Relaxed surfaces of IrFe2B2Mn (I41md)

Miller indices refer to the conventional cell with roughly a = 2.9 Å, c = 27.8 Å. A slab's termination, or an adsorbate's site, needn't be the most stable one. Unless it was free, the lattice is the bulk crystal's, which may come from another functional.

A (110) slab (20 B, 20 Fe, 10 Ir and 10 Mn atoms, net moment 86.5 μB), relaxed in r2SCAN:
60
Lattice="4.1977 0 0 -2.0989 13.7505 0 0 0 23.7649" pbc="T T F"
Fe 1.044 5.407 7.142
B 1.042 3.266 7.198
Mn 3.108 3.874 7.203
Fe 1.092 8.345 7.182
B -1.024 8.895 7.209
Ir 3.155 6.791 7.36
B -0.016 2.106 7.961
B 0.014 10.06 7.999
Fe 2.064 1.604 8.141
Fe 0.001 12.287 8.112
Mn 2.118 10.656 8.188
Ir 2.088 13.724 8.317
B 1.03 9.054 9.246
B 3.155 3.161 9.252
Mn 1.048 3.838 9.293
Fe 3.145 5.342 9.344
Ir 1.053 6.813 9.325
Fe -1.046 8.477 9.315
Mn -0.005 10.704 10.247
Fe 0.001 1.611 10.278
B 2.103 2.177 10.309
B 2.089 10.059 10.295
Fe 2.102 12.221 10.266
Ir 0.001 13.709 10.267
B 1.053 3.184 11.376
Mn 3.15 3.814 11.39
Fe 1.055 5.362 11.414
Ir 3.155 6.824 11.421
Fe 1.053 8.465 11.364
B -1.047 9.049 11.36
Ir 2.106 13.699 12.343
Fe 2.103 1.59 12.401
B 0.002 2.174 12.405
B 0.004 10.059 12.389
Mn 2.101 10.689 12.375
Fe 0.005 12.237 12.351
B 3.138 3.184 13.47
Mn 1.045 3.829 13.517
Fe 3.151 5.345 13.499
Ir 1.051 6.834 13.498
Fe -1.049 8.487 13.487
B 1.054 9.052 13.456
Fe 0.004 1.602 14.45
Fe 2.095 12.217 14.421
Ir 0.003 13.688 14.44
B 2.079 2.179 14.519
B 2.106 10.036 14.512
Mn -0.002 10.713 14.472
Ir 3.137 6.848 15.447
Mn 3.168 3.78 15.577
Fe 1.014 8.479 15.624
Fe 1.051 5.411 15.653
B 1.064 3.185 15.766
B -1.066 8.982 15.804
Ir 2.105 13.666 16.405
Fe 2.142 1.47 16.583
B 0.025 2.02 16.556
B -0.008 10.141 16.566
Mn 2.059 10.749 16.562
Fe -0.005 12.282 16.622

A (112) slab (20 B, 20 Fe, 10 Ir and 10 Mn atoms, net moment 86.6 μB), relaxed in r2SCAN with the first 20 atoms held:
60
Lattice="4.1977 0 0 0 13.9098 0 0 0 23.5055" pbc="T T F"
Fe 2.099 0.924 10.031
Fe 1.049 7.879 10.031
B 0 1.516 10.121
B 3.148 8.471 10.121
B 3.148 2.348 11.31
B 0 9.303 11.31
Mn 1.049 2.988 11.407
Mn 2.099 9.943 11.407
Fe 3.148 4.51 11.64
Fe 0 11.465 11.64
Ir 1.049 5.942 11.858
Ir 2.099 12.897 11.858
Fe 0 0.607 12.106
Fe 3.148 7.562 12.106
B 2.099 1.199 12.196
B 1.049 8.154 12.196
B 1.049 2.031 13.384
B 2.099 8.986 13.384
Mn 3.148 2.672 13.482
Mn 0 9.627 13.482
B 3.143 3.022 7.201
B 0.006 9.977 7.201
Mn 1.013 3.626 7.292
Mn 2.135 10.581 7.292
Fe 3.143 5.176 7.452
Fe 0.006 12.131 7.452
B 2.084 1.767 7.795
B 1.065 8.722 7.795
Fe 4.163 1.243 7.9
Ir 1.057 6.555 7.856
Fe 3.183 8.198 7.9
Ir 2.091 13.51 7.856
B 1.061 2.624 9.216
B 2.087 9.579 9.216
Mn 3.145 3.296 9.346
Mn 0.003 10.251 9.346
Fe 1.045 4.786 9.589
Fe 2.103 11.741 9.589
Ir 3.147 6.258 9.778
Ir 0.001 13.213 9.778
Fe 1.055 4.173 13.701
Fe 2.094 11.128 13.701
Ir 3.146 5.643 13.91
Ir 0.003 12.598 13.91
Fe 2.106 0.33 14.144
Fe 1.043 7.285 14.144
B 4.181 0.9 14.285
B 3.165 7.855 14.285
Mn 1.078 2.327 15.557
Mn 2.07 9.282 15.557
B 3.167 1.711 15.652
B 4.179 8.666 15.652
Fe 3.154 3.91 15.859
Ir 1.039 5.333 15.85
Fe 4.192 10.865 15.859
Ir 2.11 12.287 15.85
Fe 3.101 6.855 16.234
Fe 0.048 13.809 16.234
B 2.13 0.446 16.285
B 1.018 7.401 16.285

A (001) slab (4 B, 4 Fe, 2 Ir and 2 Mn atoms, net moment 17.3 μB), relaxed in r2SCAN with the first 5 atoms held:
12
Lattice="2.9682 0 0 0 2.9682 0 0 0 26.4313" pbc="T T F"
Fe 1.484 1.484 10.947
Ir 0 0 12.396
Fe 1.484 1.484 14.035
B 0 0 14.634
B 1.484 0 15.636
Fe 0 1.484 7.265
B 1.484 0 7.682
B 1.484 1.484 8.733
Mn 0 0 9.419
Mn 0 1.484 16.268
Fe 1.484 0 17.859
Ir 0 1.484 19.199

A (114) slab (24 B, 24 Fe, 12 Ir and 12 Mn atoms, net moment 104.1 μB), relaxed in r2SCAN with the first 28 atoms held:
72
Lattice="4.1977 0 0 2.0989 14.377 0 0 0 26.0719" pbc="T T F"
Fe 3.148 3.597 10.81
B 2.099 0.241 10.882
Ir 1.049 4.983 11.233
B 4.198 8.388 11.175
Mn 2.099 9.007 11.364
Fe 3.148 6.551 11.711
Fe 4.198 10.479 11.813
B 1.049 7.123 11.886
B 1.049 0.893 12.179
Ir 2.099 11.865 12.236
Mn 3.148 1.512 12.368
Fe 4.198 13.433 12.715
Fe 1.049 2.984 12.817
B 2.099 14.005 12.89
Ir 3.148 4.37 13.24
B 2.099 7.775 13.182
Mn 4.198 8.395 13.371
Fe 1.049 5.938 13.719
Fe 2.099 9.867 13.821
B 3.148 6.511 13.893
B 3.148 0.28 14.186
Ir 4.198 11.252 14.244
Mn 1.049 0.9 14.375
Fe 2.099 12.82 14.722
Fe 3.148 2.372 14.824
B 4.198 13.393 14.897
Ir 1.049 3.757 15.247
B 4.198 7.162 15.19
B 4.203 9.713 7.222
Ir 1.119 6.334 7.433
Mn 2.144 10.297 7.4
B 5.283 8.424 7.625
Fe 3.208 7.842 7.734
Fe 4.206 11.781 7.77
B 1.038 2.136 8.212
Mn 3.101 2.727 8.358
Ir 2.091 13.054 8.374
B 4.175 0.82 8.625
Fe 2.064 0.29 8.651
Fe 1.029 4.176 8.778
Ir 3.143 5.562 9.149
B 2.1 9.011 9.165
Mn 4.209 9.638 9.387
Fe 1.053 7.179 9.699
Fe 2.106 11.071 9.845
B 3.147 7.729 9.891
B 3.157 1.483 10.144
Ir 4.197 12.488 10.236
Mn 1.05 2.115 10.377
Fe 2.094 14.08 10.706
Mn 2.095 7.771 15.419
Fe 3.136 5.366 15.695
Fe 4.195 9.225 15.808
B 1.061 5.899 15.918
Ir 2.11 10.644 16.227
B 3.136 14.067 16.192
Mn 3.142 0.273 16.407
Fe 4.213 12.229 16.68
B 2.086 12.765 16.899
Fe 1.037 1.776 17.009
Ir 3.124 3.179 17.2
B 2.073 6.52 17.396
Mn 4.17 7.131 17.381
Fe 0.989 4.65 17.717
B 3.112 5.189 17.838
Fe 2.097 8.649 17.918
Ir 4.218 10.046 18.102
Mn 3.208 13.903 18.333
B 5.29 13.372 18.399
Fe 3.213 1.153 18.664
Fe 2.158 11.484 18.704
B 4.251 12.022 18.832

A (116) slab (24 B, 24 Fe, 12 Ir and 12 Mn atoms, net moment 104.6 μB), relaxed in r2SCAN with the first 28 atoms held:
72
Lattice="4.1977 0 0 0 15.1236 0 0 0 25.1667" pbc="T T F"
Fe 3.148 4.439 10.373
Fe 2.099 12.001 10.373
Ir 1.049 5.756 10.977
Ir 0 13.318 10.977
B 1.049 1.577 11.371
B 0 9.139 11.371
Mn 3.148 2.166 11.641
Mn 2.099 9.728 11.641
Fe 3.148 7.247 11.659
Fe 2.099 14.809 11.659
B 0 0.229 11.908
B 1.049 7.791 11.908
Fe 1.049 3.565 12.282
Fe 0 11.127 12.282
Ir 3.148 4.882 12.885
Ir 2.099 12.444 12.885
B 3.148 0.703 13.28
B 2.099 8.265 13.28
Mn 1.049 1.292 13.549
Mn 0 8.854 13.549
Fe 1.049 6.373 13.567
Fe 0 13.935 13.567
B 3.148 6.917 13.817
B 2.099 14.479 13.817
Fe 3.148 2.691 14.19
Fe 2.099 10.253 14.19
Ir 1.049 4.009 14.793
Ir 0 11.57 14.793
Ir 4.125 0.012 7.381
Ir 1.122 7.573 7.381
B 1.039 3.365 7.624
B 0.01 10.926 7.624
Mn 3.093 3.934 7.843
Mn 2.154 11.496 7.843
Fe 2.036 1.466 7.888
B 4.151 2.049 7.871
Fe 3.211 9.028 7.888
B 1.096 9.61 7.871
Fe 1.027 5.288 8.455
Fe 0.022 12.85 8.455
Ir 3.145 6.603 8.995
Ir 2.102 14.165 8.995
B 3.146 2.451 9.458
B 2.101 10.012 9.458
Fe 4.194 0.567 9.746
Fe 1.053 8.129 9.746
Mn 1.042 3.033 9.767
Mn 0.007 10.595 9.767
B 2.101 1.088 10.014
B 3.146 8.65 10.014
B 0.011 7.418 15.19
B 1.039 14.98 15.19
Fe 3.128 5.536 15.432
Fe 2.119 13.098 15.432
Mn 3.146 0.403 15.477
Mn 2.101 7.965 15.477
B 1.058 6.031 15.72
B 4.189 13.593 15.72
Fe 1.034 1.806 16.268
Fe 0.016 9.368 16.268
Ir 3.118 3.166 16.647
Ir 2.129 10.727 16.647
B 2.05 6.448 17.287
Mn 4.137 6.977 17.287
B 3.197 14.01 17.287
Mn 1.11 14.539 17.287
Fe 0.978 4.545 17.351
Fe 0.072 12.107 17.351
B 3.092 5.068 17.543
B 2.155 12.63 17.543
Fe 3.218 0.981 17.832
Fe 2.029 8.543 17.832

A (118) slab (24 B, 24 Fe, 12 Ir and 12 Mn atoms, net moment 105.1 μB), relaxed in r2SCAN with the first 30 atoms held:
72
Lattice="4.1977 0 0 2.0989 16.1109 0 0 0 25.312" pbc="T T F"
B 4.198 6.392 10.743
Fe 3.148 4.478 10.804
Ir 4.198 10.588 10.846
Fe 1.049 0.749 10.987
B 1.049 4.99 11.116
Mn 2.099 6.944 11.08
B 5.247 13.9 11.638
Ir 3.148 1.986 11.741
Fe 2.099 11.987 11.7
Fe 4.198 8.258 11.882
B 4.198 12.498 12.012
Mn 3.148 14.453 11.976
B 2.099 5.298 12.534
Fe 1.049 3.385 12.596
Ir 2.099 9.494 12.637
Fe 5.247 15.766 12.778
B 3.148 3.896 12.908
Mn 4.198 5.851 12.872
B 3.148 12.806 13.43
Ir 1.049 0.892 13.533
Fe 4.198 10.893 13.491
Fe 2.099 7.164 13.674
B 2.099 11.404 13.803
Mn 5.247 13.359 13.767
B 4.198 4.204 14.325
Fe 3.148 2.291 14.387
Ir 4.198 8.401 14.428
Fe 3.148 14.673 14.569
B 1.049 2.802 14.699
Mn 2.099 4.757 14.663
B 4.207 8.594 7.237
Fe 3.203 6.696 7.301
B 1.073 7.3 7.516
Mn 2.159 9.167 7.516
Ir 4.122 12.828 7.483
B 3.137 0.01 8.122
Fe 2.036 14.206 8.16
B 4.149 14.785 8.222
Ir 3.158 4.248 8.349
Fe 4.227 10.433 8.285
Mn 0.994 0.554 8.408
Fe 1.052 5.605 8.861
B 2.086 7.522 8.966
Ir 2.111 11.673 8.972
Fe 3.125 1.82 9.177
B 3.142 6.11 9.345
Mn 4.201 8.055 9.361
B 3.146 14.996 9.841
Ir 1.035 3.068 9.86
Fe 4.198 13.09 9.904
Fe 2.102 9.377 10.101
B 2.102 13.579 10.232
Mn 5.237 15.538 10.207
Fe 2.118 9.84 15.242
B 5.236 11.73 15.223
Ir 5.224 15.951 15.457
Fe 4.21 6.048 15.615
B 4.193 10.291 15.585
Mn 3.15 12.226 15.572
Fe 0.993 1.192 16.188
Ir 2.124 7.353 16.163
B 2.054 3.072 16.304
B 3.112 1.696 16.428
Mn 4.142 3.597 16.38
Fe 5.247 13.546 16.477
Ir 3.138 14.761 16.941
Fe 4.263 8.629 17.035
Fe 2.043 5.07 17.094
B 3.194 10.522 17.177
B 2.149 9.127 17.283
Mn 5.302 11.06 17.256
Fe 3.227 12.524 17.986
